Relaxed crystal structures

HfZn (Pnma), relaxed in r2SCAN:
{"group": "Pnma", "cell": {"a": 5.899, "b": 4.358, "c": 5.582}, "sites": [["Hf", "4c", 0.1469, 0.25, 0.1314], ["Zn", "4c", 0.0682, 0.25, 0.6299]]}

HfGe (Pnma), relaxed in PBEsol:
{"group": "Pnma", "cell": {"a": 6.902, "b": 3.897, "c": 5.298}, "sites": [["Hf", "4c", 0.1776, 0.25, 0.1346], ["Ge", "4c", 0.0479, 0.25, 0.6564]]}
